Relaxed crystal structures

UNi2As2 (P4/nmm), relaxed in r2SCAN:
{"group": "P4/nmm", "origin": 2, "cell": {"a": 4.195, "c": 9.189}, "sites": [["U", "2c", 0.25, 0.25, 0.2471], ["Ni", "2a", 0.75, 0.25, 0], ["Ni", "2c", 0.25, 0.25, 0.6167], ["As", "2b", 0.75, 0.25, 0.5], ["As", "2c", 0.25, 0.25, 0.8701]]}

NiAs (P63/mmc), relaxed in r2SCAN:
{"group": "P6_3/mmc", "cell": {"a": 3.603, "c": 5.014}, "sites": [["Ni", "2a", 0, 0, 0], ["As", "2c", "1/3", "2/3", 0.25]]}

NiAs2 (Pa-3), relaxed in r2SCAN:
{"group": "Pa-3", "cell": {"a": 5.75}, "sites": [["Ni", "4a", 0, 0, 0], ["As", "8c", 0.3781, 0.3781, 0.3781]]}

NiRhAs (P4/nmm), relaxed in r2SCAN:
{"group": "P4/nmm", "origin": 2, "cell": {"a": 3.586, "c": 6.105}, "sites": [["Ni", "2a", 0.75, 0.25, 0], ["Rh", "2c", 0.25, 0.25, 0.3617], ["As", "2c", 0.25, 0.25, 0.7493]]}

NiPtAs (P4/nmm), relaxed in r2SCAN:
{"group": "P4/nmm", "origin": 2, "cell": {"a": 3.772, "c": 5.998}, "sites": [["Ni", "2a", 0.75, 0.25, 0], ["Pt", "2c", 0.25, 0.25, 0.3465], ["As", "2c", 0.25, 0.25, 0.7522]]}

Ni4As5 (P-6m2), relaxed in r2SCAN:
{"group": "P-6m2", "cell": {"a": 3.627, "c": 12.094}, "sites": [["As", "1c", "1/3", "2/3", 0], ["Ni", "2g", 0, 0, 0.1037], ["As", "2i", "2/3", "1/3", 0.2045], ["Ni", "2g", 0, 0, 0.3125], ["As", "2h", "1/3", "2/3", 0.3979]]}

Ni5Bi2As4 (P-3m1), relaxed in r2SCAN:
{"group": "P-3m1", "cell": {"a": 3.628, "c": 16.537}, "sites": [["Ni", "1a", 0, 0, 0], ["As", "2d", "1/3", "2/3", 0.076], ["Ni", "2c", 0, 0, 0.1503], ["As", "2d", "2/3", "1/3", 0.2296], ["Ni", "2c", 0, 0, 0.2982], ["Bi", "2d", "1/3", "2/3", 0.3969]]}

Ni5Al4As (P4/mmm), relaxed in r2SCAN:
{"group": "P4/mmm", "cell": {"a": 2.903, "c": 14.294}, "sites": [["As", "1a", 0, 0, 0], ["Ni", "2h", 0.5, 0.5, 0.106], ["Al", "2g", 0, 0, 0.2052], ["Ni", "2h", 0.5, 0.5, 0.3017], ["Al", "2g", 0, 0, 0.4015], ["Ni", "1d", 0.5, 0.5, 0.5]]}

NiAs (I4/mmm), relaxed in r2SCAN:
{"group": "I4/mmm", "cell": {"a": 3.757, "c": 10.241}, "sites": [["Ni", "4d", 0, 0.5, 0.25], ["As", "4e", 0, 0, 0.38]]}

NiPdAs (P-62m), relaxed in r2SCAN:
{"group": "P-62m", "cell": {"a": 6.177, "c": 3.752}, "sites": [["Ni", "3f", 0.2492, 0, 0], ["Pd", "3g", 0.5884, 0, 0.5], ["As", "2c", "1/3", "2/3", 0], ["As", "1b", 0, 0, 0.5]]}

NiPd2As2 (Ibam), no spin, relaxed in r2SCAN:
{"group": "Ibam", "cell": {"a": 6.044, "b": 10.41, "c": 4.879}, "sites": [["Ni", "4a", 0, 0, 0.25], ["Pd", "8j", 0.134, 0.3877, 0], ["As", "8j", 0.2231, 0.1433, 0]]}

NiPd2As2 (Ibam), relaxed in r2SCAN:
{"group": "Ibam", "cell": {"a": 6.043, "b": 10.413, "c": 4.88}, "sites": [["Ni", "4a", 0, 0, 0.25], ["Pd", "8j", 0.134, 0.3876, 0], ["As", "8j", 0.2231, 0.1432, 0]]}
